Relaxed structures from a DFT study of the ligand transfer F* + Hacac → acac* + HF, which hands acac to a top In atom (originally bonded to 6 F) on InF3(01-12)

They can include metastable forms and reference structures, such as a clean host or a free molecule. Learned potentials proposed many of the starting structures, and made any amorphous part.

A slab (C5F72H8In24O2), relaxed in r2SCAN+rVV10 with the first 24 atoms held:
111
Lattice="11.4597 0 0 5.7299 10.2496 0 0 0 27.5" pbc="T T F"
F 4.925 1.24 6.003
F 10.655 1.24 6.003
F 7.801 6.435 6
F 13.531 6.436 6
F 10.554 8.828 6.565
F 16.284 8.828 6.565
F 7.689 9.105 6.56
F 13.419 9.105 6.56
F 5.389 3.709 6.727
F 11.118 3.709 6.727
F 2.524 3.971 6.723
F 8.254 3.971 6.723
In 0.406 0.037 7.272
In 6.136 0.037 7.272
F 1.966 1.437 7.312
F 7.696 1.437 7.312
In 3.796 2.465 7.317
In 9.526 2.465 7.317
In 6.662 5.218 7.319
In 12.392 5.218 7.319
F 4.825 6.239 7.313
F 10.555 6.239 7.314
In 9 7.645 7.278
In 14.73 7.645 7.277
F 4.737 1 8.481
F 10.44 0.972 8.473
F 7.575 6.702 8.469
F 13.295 6.716 8.467
F 9.623 8.356 9.132
F 15.356 8.397 9.112
F 6.764 9.551 9.11
F 12.509 9.584 9.118
F 3.702 3.342 9.2
F 9.471 3.318 9.219
F 6.617 4.299 9.185
F 12.333 4.322 9.202
F 3.001 0.88 10.543
F 11.549 6.737 10.54
F 5.825 6.754 10.481
F 8.792 5.885 10.647
F 14.517 5.909 10.634
F 8.741 0.868 10.677
F 11.663 1.75 10.683
F 5.94 1.763 10.714
In 4.068 2.561 11.107
In 9.823 2.573 11.149
In 6.922 5.104 11.096
In 12.676 5.103 11.12
In 9.777 7.638 11.104
In 15.519 7.666 11.06
In 6.946 10.237 11.069
In 12.655 10.234 11.096
F 7.928 8.467 11.504
F 13.649 8.454 11.468
F 10.852 9.343 11.547
F 5.076 4.299 11.579
F 16.615 9.349 11.581
F 2.287 3.431 11.714
F 8.032 3.453 11.67
F 10.887 4.248 11.719
F 1.495 0.71 12.994
F 12.963 5.879 13.038
F 7.203 5.956 12.991
F 4.461 6.945 12.969
F 10.131 6.888 13.028
F 6.99 0.583 13.092
F 4.238 1.807 13.054
F 10.022 1.875 13.116
F 6.344 3.495 13.721
F 14.848 9.328 13.676
F 9.236 9.256 13.754
F 12.077 3.532 14.274
F 8.986 4.079 14.705
F 3.533 4.187 14.656
F 6.377 8.714 14.662
In 4.468 7.932 14.791
In 2.044 0.013 14.865
In 4.867 2.602 14.869
In 7.167 5.049 14.858
In 10.048 7.713 14.929
In 13.379 10.139 14.935
In 10.405 2.553 15.045
In 13.11 5.154 14.981
F 11.915 8.673 15.031
F 14.243 6.83 15.321
F 11.752 0.951 15.451
F 11.304 6.151 15.516
F 5.612 6.336 15.489
F 8.431 6.547 15.545
F 6 1.029 15.616
F 8.695 1.507 15.606
F 3.205 1.569 15.619
F 6.031 3.825 16.187
F 8.954 9.061 16.207
F 14.84 9.145 16.169
F 10.851 3.193 16.882
O 13.298 4.353 16.926
H 4.391 5.587 17.158
H 12.242 2.561 17.492
C 2.778 4.377 17.783
H 14.486 6.494 17.813
O 1.269 1.792 17.91
C 3.627 5.593 17.942
H 3.233 0.105 18.366
C 2.398 2.031 18.508
C 3.065 3.242 18.562
H 4.132 5.604 18.906
C 2.962 0.815 19.154
H 3.934 3.289 19.203
H 3.843 1.041 19.747
H 2.202 0.334 19.771

A slab (C5F72H8In24O2), relaxed in r2SCAN+rVV10 with the first 24 atoms held:
111
Lattice="11.4597 0 0 5.7299 10.2496 0 0 0 27.5" pbc="T T F"
F 4.925 1.24 6.003
F 10.655 1.24 6.003
F 7.801 6.435 6
F 13.531 6.436 6
F 10.554 8.828 6.565
F 16.284 8.828 6.565
F 7.689 9.105 6.56
F 13.419 9.105 6.56
F 5.389 3.709 6.727
F 11.118 3.709 6.727
F 2.524 3.971 6.723
F 8.254 3.971 6.723
In 0.406 0.037 7.272
In 6.136 0.037 7.272
F 1.966 1.437 7.312
F 7.696 1.437 7.312
In 3.796 2.465 7.317
In 9.526 2.465 7.317
In 6.662 5.218 7.319
In 12.392 5.218 7.319
F 4.825 6.239 7.313
F 10.555 6.239 7.314
In 9 7.645 7.278
In 14.73 7.645 7.277
F 4.741 1.004 8.486
F 10.431 0.971 8.473
F 7.568 6.705 8.469
F 13.294 6.706 8.469
F 9.635 8.351 9.132
F 15.339 8.379 9.126
F 6.787 9.593 9.118
F 12.513 9.594 9.131
F 3.706 3.337 9.202
F 9.47 3.342 9.203
F 6.63 4.287 9.176
F 12.33 4.287 9.175
F 5.84 6.771 10.493
F 11.573 6.758 10.545
F 3.033 0.868 10.623
F 8.828 5.893 10.618
F 14.535 5.927 10.627
F 8.736 0.897 10.678
F 5.954 1.766 10.745
F 11.686 1.77 10.66
In 1.223 0.01 11.098
In 4.091 2.578 11.117
In 9.84 2.589 11.119
In 6.953 5.118 11.065
In 12.691 5.087 11.064
In 9.793 7.647 11.112
In 15.537 7.673 11.093
In 12.669 10.233 11.115
F 5.092 4.333 11.543
F 7.938 8.481 11.49
F 16.602 9.394 11.536
F 13.703 8.503 11.574
F 10.859 9.354 11.57
F 2.283 3.406 11.673
F 8.049 3.468 11.671
F 10.887 4.273 11.68
F 7.294 6.013 12.924
F 12.978 5.798 12.959
F 4.486 7.084 13.039
F 7.003 0.545 13.122
F 1.35 0.697 13.073
F 4.217 1.89 13.096
F 10.13 1.958 13.091
F 10.154 6.989 13.074
F 6.299 3.591 13.692
F 9.087 9.307 13.778
F 15.088 9.647 13.885
F 12.039 3.84 14.459
F 8.987 4.115 14.637
F 13.732 7.513 14.561
F 3.446 4.273 14.72
In 7.197 5.121 14.787
In 4.849 2.719 14.894
In 15.769 7.963 14.943
In 1.983 0.096 14.952
In 10.438 2.655 15.003
In 13.196 5.521 14.999
In 10 7.838 14.968
In 13.386 10.185 14.995
F 6.151 8.968 15.121
F 5.678 6.43 15.307
F 11.672 9.018 15.254
F 6.152 1.298 15.638
F 8.837 1.532 15.649
F 11.339 6.365 15.595
F 8.46 6.568 15.576
F 11.935 1.327 15.693
F 3.252 1.62 15.676
F 6.032 3.983 16.172
F 8.853 9.118 16.26
F 14.648 9.147 16.352
O 14.768 6.338 16.482
F 10.678 3.481 16.908
H 11.788 3.998 16.965
O 12.796 4.488 16.964
C 3.866 5.785 17.474
H 5.187 7.458 17.728
H 1.431 2.009 17.826
C 13.66 3.979 17.819
H 5.945 5.858 17.861
C 3.41 4.576 18.056
C 5.054 6.443 18.097
C 1.75 2.765 18.547
H 4.041 4.129 18.812
H 2.538 2.368 19.182
H 12.334 3.006 19.156
H 4.946 6.46 19.182

A slab (C5F72H8In24O2), relaxed in r2SCAN+rVV10 with the first 24 atoms held:
111
Lattice="11.4597 0 0 5.7299 10.2496 0 0 0 27.5" pbc="T T F"
F 4.925 1.24 6.003
F 10.655 1.24 6.003
F 7.801 6.435 6
F 13.531 6.436 6
F 10.554 8.828 6.565
F 16.284 8.828 6.565
F 7.689 9.105 6.56
F 13.419 9.105 6.56
F 5.389 3.709 6.727
F 11.118 3.709 6.727
F 2.524 3.971 6.723
F 8.254 3.971 6.723
In 0.406 0.037 7.272
In 6.136 0.037 7.272
F 1.966 1.437 7.312
F 7.696 1.437 7.312
In 3.796 2.465 7.317
In 9.526 2.465 7.317
In 6.662 5.218 7.319
In 12.392 5.218 7.319
F 4.825 6.239 7.313
F 10.555 6.239 7.314
In 9 7.645 7.278
In 14.73 7.645 7.277
F 4.72 0.986 8.479
F 10.47 0.999 8.486
F 7.552 6.732 8.461
F 13.299 6.71 8.463
F 9.626 8.406 9.104
F 15.35 8.36 9.135
F 6.776 9.581 9.121
F 12.508 9.571 9.115
F 3.722 3.34 9.203
F 9.454 3.328 9.202
F 12.358 4.298 9.185
F 6.582 4.351 9.214
F 11.569 6.754 10.455
F 2.996 0.876 10.636
F 8.751 0.854 10.608
F 8.77 5.906 10.622
F 14.514 5.906 10.634
F 5.828 6.757 10.612
F 5.934 1.762 10.685
F 11.68 1.753 10.756
In 9.794 7.646 11.037
In 6.933 -0.001 11.083
In 4.08 2.576 11.112
In 9.814 2.555 11.12
In 12.659 5.111 11.096
In 15.496 7.661 11.111
In 6.937 10.217 11.103
In 6.934 5.091 11.157
F 7.937 8.448 11.486
F 10.865 9.351 11.543
F 8.008 3.39 11.629
F 10.812 4.305 11.572
F 13.652 8.495 11.555
F 16.583 9.365 11.555
F 2.299 3.454 11.688
F 5.104 4.266 11.699
F 10.271 6.894 12.913
F 7.14 0.661 13.049
F 12.963 5.907 13.011
F 1.317 0.571 13.108
F 4.273 1.821 13.06
F 9.905 1.919 13.132
F 7.306 5.743 13.082
F 4.259 6.998 13.056
F 9.177 9.271 13.678
F 12.009 3.502 13.756
F 6.509 3.363 13.905
F 15.068 9.375 13.856
F 12.019 8.751 14.734
F 3.278 3.937 14.804
In 10.18 7.795 14.766
In 4.863 2.556 14.904
In 12.948 4.998 14.876
In 7.754 10.133 14.932
In 13.494 10.243 14.902
In 10.617 2.569 14.974
In 15.772 7.756 15.011
In 7.239 4.966 15.069
F 5.457 6.036 15.121
F 6.221 8.709 15.079
F 9.109 4.009 15.199
F 8.524 6.639 15.182
F 11.356 6.25 15.491
F 6.146 1.044 15.642
F 3.29 1.379 15.628
F 14.191 6.477 15.575
F 11.922 1.079 15.674
F 9.087 1.388 15.743
F 11.851 3.774 16.24
F 9.08 8.985 16.174
F 5.868 3.713 16.287
F 14.513 8.981 16.254
O 7.113 5.781 17.223
H 5.713 6.507 17.157
H 9.666 5.713 17.334
O 5.149 7.334 17.33
H 16.565 10.024 17.454
C 7.811 6.626 17.859
C 5.922 8.165 18.029
C 9.25 6.343 18.119
H 9.825 7.262 18.222
C 7.208 7.816 18.353
C 5.29 9.456 18.371
H 15.773 9.283 18.825
H 7.809 8.517 18.912
H 5.924 10.041 19.032
H 9.323 5.794 19.064

A slab (C5F71H7In24O2), relaxed in r2SCAN+rVV10 with the first 24 atoms held:
109
Lattice="11.4597 0 0 5.7299 10.2496 0 0 0 27.5" pbc="T T F"
F 4.925 1.24 6.003
F 10.655 1.24 6.003
F 7.801 6.435 6
F 13.531 6.436 6
F 10.554 8.828 6.565
F 16.284 8.828 6.565
F 7.689 9.105 6.56
F 13.419 9.105 6.56
F 5.389 3.709 6.727
F 11.118 3.709 6.727
F 2.524 3.971 6.723
F 8.254 3.971 6.723
In 0.406 0.037 7.272
In 6.136 0.037 7.272
F 1.966 1.437 7.312
F 7.696 1.437 7.312
In 3.796 2.465 7.317
In 9.526 2.465 7.317
In 6.662 5.218 7.319
In 12.392 5.218 7.319
F 4.825 6.239 7.313
F 10.555 6.239 7.314
In 9 7.645 7.278
In 14.73 7.645 7.277
F 4.736 1.003 8.487
F 10.46 0.993 8.483
F 7.637 6.646 8.496
F 13.29 6.721 8.458
F 9.576 8.404 9.12
F 15.335 8.403 9.121
F 6.733 9.533 9.122
F 12.528 9.618 9.124
F 9.438 3.336 9.207
F 3.718 3.356 9.184
F 6.576 4.328 9.204
F 12.339 4.296 9.181
F 11.505 6.726 10.387
F 2.928 0.901 10.518
F 5.791 6.79 10.504
F 14.501 5.922 10.589
F 8.744 0.882 10.692
F 5.958 1.818 10.718
F 11.632 1.753 10.73
F 8.701 5.994 10.89
In 6.92 0.031 11.113
In 4.044 2.538 11.082
In 9.799 2.61 11.139
In 6.838 5.108 11.13
In 12.652 5.133 11.079
In 9.816 7.713 11.081
In 15.468 7.674 11.08
In 6.903 10.229 11.081
F 10.766 9.524 11.403
F 13.597 8.475 11.48
F 2.262 3.443 11.629
F 5.015 4.257 11.628
F 10.809 4.345 11.609
F 7.987 8.549 11.616
F 16.587 9.335 11.617
F 8.013 3.486 11.667
F 10.699 7.236 12.897
F 1.436 0.688 13.034
F 13.052 5.88 12.991
F 4.261 6.927 13.006
F 6.971 0.545 13.148
F 4.262 1.886 13.065
F 9.955 1.888 13.109
F 6.661 5.771 13.069
F 12.071 3.497 13.746
F 14.837 9.292 13.753
F 6.599 3.352 13.915
F 9.385 9.419 13.869
F 8.514 6.71 14.29
In 10.167 7.745 14.845
F 6.151 8.885 14.783
In 4.939 2.6 14.891
In 10.621 2.619 14.944
F 3.355 3.983 14.857
F 9.149 4.08 14.923
In 12.992 5.001 14.865
In 15.807 7.799 14.871
In 7.763 10.219 14.87
In 7.271 5.103 14.965
In 13.468 10.231 15.001
F 11.936 8.804 15.228
F 11.347 6.189 15.471
F 14.223 6.533 15.497
F 3.385 1.386 15.638
F 5.669 6.421 15.611
F 11.962 1.155 15.653
F 9.072 1.442 15.692
F 6.218 1.172 15.767
F 11.891 3.783 16.225
F 5.919 3.91 16.224
F 14.729 9.022 16.239
O 8.743 8.782 16.285
O 8.244 6.009 16.702
C 8.479 8.791 17.578
H 1.994 0.532 17.775
C 7.839 6.386 17.827
H 3.721 0.381 18.009
H 6.03 5.362 18.151
C 8.497 10.143 18.216
C 8.132 7.688 18.324
H 7.444 4.473 18.663
C 6.996 5.468 18.652
H 8.323 10.087 19.288
H 7.898 7.875 19.363
H 6.845 5.833 19.665
